Relaxed crystal structures

TiP4O12 (Pbcn), relaxed in r2SCAN:
{"group": "Pbcn", "cell": {"a": 13.041, "b": 7.977, "c": 9.082}, "sites": [["Ti", "4c", 0, 0.1642, 0.25], ["P", "8d", 0.1507, 0.3275, 0.0039], ["P", "8d", 0.1454, 0.0407, 0.5183], ["O", "8d", 0.0669, 0.0231, 0.6379], ["O", "8d", 0.0736, 0.3123, 0.1299], ["O", "8d", 0.1141, 0.1474, 0.3894], ["O", "8d", 0.1291, 0.4309, 0.8765], ["O", "8d", 0.1778, 0.137, 0.9582], ["O", "8d", 0.2448, 0.119, 0.5883]]}

HfP4O12 (Pbcn), relaxed in r2SCAN:
{"group": "Pbcn", "cell": {"a": 13.442, "b": 7.669, "c": 9.388}, "sites": [["Hf", "4c", 0, 0.1908, 0.25], ["P", "8d", 0.151, 0.3532, -0.0059], ["P", "8d", 0.1456, 0.0301, 0.5138], ["O", "8d", 0.0734, 0.0116, 0.6345], ["O", "8d", 0.0759, 0.3451, 0.1145], ["O", "8d", 0.1133, 0.1476, 0.3946], ["O", "8d", 0.1342, 0.4629, 0.8704], ["O", "8d", 0.1707, 0.1536, 0.9471], ["O", "8d", 0.2461, 0.1017, 0.5766]]}

TiP4O12 (Pbcn), no spin, relaxed in r2SCAN:
{"group": "Pbcn", "cell": {"a": 12.738, "b": 7.319, "c": 9.354}, "sites": [["Ti", "4c", 0, 0.351, 0.25], ["P", "8d", 0.1316, 0.3347, -0.0666], ["P", "8d", 0.1342, 0.0682, 0.4497], ["O", "8d", 0.0775, 0.083, 0.5841], ["O", "8d", 0.0645, 0.3496, 0.0651], ["O", "8d", 0.1041, 0.1849, 0.3213], ["O", "8d", 0.0962, 0.4473, 0.8093], ["O", "8d", 0.1448, 0.1327, 0.8827], ["O", "8d", 0.2559, 0.108, 0.483]]}

ZrAs4O12 (Pbcn), relaxed in r2SCAN:
{"group": "Pbcn", "cell": {"a": 14.043, "b": 8.3, "c": 9.68}, "sites": [["Zr", "4c", 0, 0.1837, 0.25], ["As", "8d", 0.1499, 0.3521, -0.0074], ["As", "8d", 0.1434, 0.0295, 0.511], ["O", "8d", 0.0622, 0.0112, 0.6334], ["O", "8d", 0.0706, 0.3325, 0.1203], ["O", "8d", 0.1158, 0.1528, 0.3828], ["O", "8d", 0.1338, 0.4679, 0.8625], ["O", "8d", 0.1743, 0.1528, 0.937], ["O", "8d", 0.2452, 0.1038, 0.5885]]}

TiAs4O12 (Pbcn), relaxed in r2SCAN:
{"group": "Pbcn", "cell": {"a": 13.472, "b": 8.61, "c": 9.321}, "sites": [["Ti", "4c", 0, 0.1616, 0.25], ["As", "8d", 0.1468, 0.3327, -0.0016], ["As", "8d", 0.1434, 0.0337, 0.5119], ["O", "8d", 0.0554, 0.018, 0.6348], ["O", "8d", 0.0654, 0.3036, 0.1324], ["O", "8d", 0.1181, 0.1481, 0.3736], ["O", "8d", 0.1233, 0.4426, 0.8643], ["O", "8d", 0.1816, 0.1432, 0.9439], ["O", "8d", 0.2459, 0.1123, 0.5968]]}

ZrP4O12 (Pbcn), relaxed in r2SCAN:
{"group": "Pbcn", "cell": {"a": 13.046, "b": 7.28, "c": 9.243}, "sites": [["Zr", "4c", 0, 0.262, 0.25], ["P", "8d", 0.1357, 0.3927, -0.0543], ["P", "8d", 0.1472, -0.0029, 0.4878], ["O", "8d", 0.0888, -0.0364, 0.6233], ["O", "8d", 0.0584, 0.3809, 0.0637], ["O", "8d", 0.1115, 0.1469, 0.3899], ["O", "8d", 0.1127, 0.504, 0.8158], ["O", "8d", 0.1596, 0.1873, 0.8945], ["O", "8d", 0.2628, 0.0427, 0.528]]}
